Relaxed structures from a DFT study of these cases:
- solid Ru(C5H4F)2 (C5H4F has SMILES Fc1cc[cH-]c1); molecular crystal, 4 formula units per primitive cell, hypothetical packing copied from the Fe analogue
- gaseous Ru(C5H4F)2 (C5H4F has SMILES Fc1cc[cH-]c1); 4 formula units per primitive cell, hypothetical packing copied from the Fe analogue

They can include metastable forms, forms that only their symmetry keeps from distorting, and reference structures, such as a clean host or a free molecule. Many lattices were held, and may come from another functional.

The crystal (Ru(C5H4F)2), relaxed in rev-vdW-DF2 with the lattice free:
{"group": "P2_1/c", "cell": {"a": 7.096, "b": 10.555, "c": 11.271, "beta": 107.52}, "sites": [["C", "4e", 0.1, 0.1933, 0.9656], ["C", "4e", 0.115, 0.1731, 0.4922], ["C", "4e", 0.1594, 0.1252, 0.0814], ["C", "4e", 0.1837, 0.1626, 0.6247], ["C", "4e", 0.2123, 0.215, 0.1815], ["C", "4e", 0.2816, 0.7133, 0.328], ["C", "4e", 0.3104, 0.6636, 0.8832], ["C", "4e", 0.3328, 0.6246, 0.4291], ["C", "4e", 0.379, 0.6726, 0.0159], ["C", "4e", 0.3925, 0.6941, 0.544], ["F", "4e", 0.2031, 0.0507, 0.6888], ["F", "4e", 0.2622, 0.5528, 0.8179], ["H", "4e", 0.0511, 0.1508, 0.8732], ["H", "4e", 0.0782, 0.095, 0.4261], ["H", "4e", 0.1636, 0.0228, 0.0921], ["H", "4e", 0.2278, 0.6921, 0.2292], ["H", "4e", 0.2609, 0.1953, 0.2809], ["H", "4e", 0.3273, 0.5219, 0.42], ["H", "4e", 0.4097, 0.5936, 0.0812], ["H", "4e", 0.4395, 0.653, 0.6371], ["Ru", "4e", 0.4074, 0.2399, 0.0646]]}

A free molecule (10 C, 2 F, 8 H and 1 Ru atoms), relaxed in rev-vdW-DF2:
21
pbc="F F F"
H -2.033 -0.225 2.16
H -1.942 -2.228 0.336
H 1.663 -0.317 2.446
H 1.754 -2.32 0.622
H -1.835 2.148 0.816
H -1.687 -1.101 -2.142
H 1.792 2.057 1.097
H 1.94 -1.192 -1.861
F -1.676 1.747 -2.003
F 2.049 1.654 -1.715
C -1.92 -0.103 1.085
C -1.872 -1.165 0.119
C 1.723 -0.194 1.367
C 1.771 -1.256 0.401
C -1.809 1.149 0.39
C -1.731 -0.584 -1.188
C 1.783 1.059 0.668
C 1.861 -0.673 -0.91
C -1.701 0.833 -0.999
C 1.873 0.743 -0.723
Ru -0.003 -0.031 0.034

A free molecule (10 C, 2 F, 8 H and 1 Ru atoms), relaxed in rev-vdW-DF2:
21
pbc="F F F"
H -1.848 2.167 0.732
H -2.037 -0.139 2.148
H 1.654 -1.511 1.939
H 1.843 -2.188 -0.68
H -1.626 1.518 -1.911
H -1.934 -2.223 0.382
H 1.701 1.217 2.111
H 2.005 0.116 -2.137
F -1.728 -1.306 -2.31
F 1.987 2.423 -0.457
C -1.826 1.162 0.318
C -1.922 -0.061 1.069
C 1.719 -0.816 1.105
C 1.823 -1.176 -0.284
C -1.702 0.833 -1.072
C -1.864 -1.164 0.152
C 1.736 0.616 1.207
C 1.901 0.028 -1.059
C -1.726 -0.595 -1.151
C 1.845 1.111 -0.128
Ru -0.002 -0.01 0.026

A free molecule (10 C, 2 F, 8 H and 1 Ru atoms), relaxed in rev-vdW-DF2:
21
pbc="F F F"
H -1.991 -1.724 1.322
H -1.899 -1.82 -1.385
H 1.806 -1.941 -1.345
H 1.965 0.657 -2.096
H -1.855 0.898 2.082
H -1.704 0.745 -2.313
H 1.672 -2.023 1.386
H 1.932 2.196 0.164
F -1.728 2.635 -0.181
F 1.808 0.588 2.519
C -1.898 -0.868 0.658
C -1.849 -0.919 -0.778
C 1.799 -1.084 -0.676
C 1.884 0.295 -1.074
C -1.822 0.506 1.069
C -1.739 0.423 -1.276
C 1.721 -1.139 0.757
C 1.863 1.113 0.106
C -1.724 1.276 -0.13
C 1.761 0.215 1.213
Ru -0.001 -0.028 -0.02
